Relaxed structures: Im-3m Na(111) on Pn-3m Cu2O(111)

1 cell of Na(111) on 1 of Cu2O(111), with [01-1] along [10-1]; the film is strained by +1.4% and +1.4% in the plane and −0.5% along its normal. The learned potential PET-MAD placed the film on the substrate, for up to three pairs of terminations. DFT then relaxed up to 6 Å on each side of the interface, with the rest of the substrate held and the rest of the film rigid, and the same atoms of each slab alone.

The interface (Cu36Na10O18), relaxed in r2SCAN+rVV10:
64
Lattice="5.996 0 0 -2.998 5.1927 0 0 0 44.8" pbc="T T F"
O 3 1.224 6.664
Cu 1.522 0.423 7.319
Cu 4.491 0.457 7.334
Cu 2.971 2.905 7.329
Cu 0.072 2.359 7.555
O 2.999 4.689 7.819
O -0.015 3.45 9.106
Cu 3.003 4.962 9.656
Cu -0.007 5.174 9.684
Cu -1.495 2.601 9.771
Cu 1.473 2.615 9.786
O 2.986 1.71 10.293
O 0 0 11.49
Cu 0 1.731 12.102
Cu 2.998 1.731 12.102
Cu -1.499 4.327 12.102
Cu 1.499 4.327 12.102
O 0 3.462 12.714
O 2.998 1.731 13.938
Cu 1.499 0.865 14.55
Cu 4.497 0.865 14.55
Cu 0 3.462 14.55
Cu 2.998 3.462 14.55
O 0 0 15.162
O 0 3.462 16.386
Cu 0 0 16.998
Cu 2.998 0 16.998
Cu -1.499 2.596 16.998
Cu 1.499 2.596 16.998
O 2.998 1.731 17.61
O 0 0 18.834
Cu 0 1.731 19.446
Cu 2.998 1.731 19.446
Cu -1.499 4.327 19.446
Cu 1.499 4.327 19.446
O 0 3.462 20.058
O 2.998 1.731 21.282
Cu 1.499 0.865 21.894
Cu 4.497 0.865 21.894
Cu 0 3.462 21.894
Cu 2.998 3.462 21.894
O 0 0.003 22.548
O 0.004 3.425 23.701
Cu 1.531 2.539 24.204
Cu 4.491 2.559 24.274
Cu -0.017 5.178 24.282
Cu 2.791 5.044 24.398
O 3.011 1.713 24.894
Cu -1.48 4.388 26.138
O 2.523 4.795 26.228
Cu 2.046 1.51 26.604
Cu 0.948 3.811 26.572
Cu -0.488 1.433 26.707
O -0.608 3.167 27.451
Na 3.247 3.482 28.255
Na -0.013 5.185 28.839
Na 0.231 2.06 29.381
Na 2.975 4.221 31.505
Na 3.029 0.806 32.402
Na 0.027 2.558 33.67
Na 3.024 4.29 34.898
Na 3.023 0.832 36.22
Na 0.022 2.566 37.187
Na 3.027 4.303 38.324

The strained slab of Im-3m Na(111) alone (Na10), relaxed in r2SCAN+rVV10:
10
Lattice="5.996 0 0 -2.998 5.1927 0 0 0 24" pbc="T T F"
Na 3.008 4.337 6.789
Na 3.001 0.877 8.049
Na 0.008 2.613 8.895
Na 3.01 4.334 10.252
Na 3.022 0.863 11.546
Na 0.026 2.591 12.556
Na 3.022 4.323 13.784
Na 3.022 0.865 15.106
Na 0.021 2.599 16.074
Na 3.026 4.336 17.211
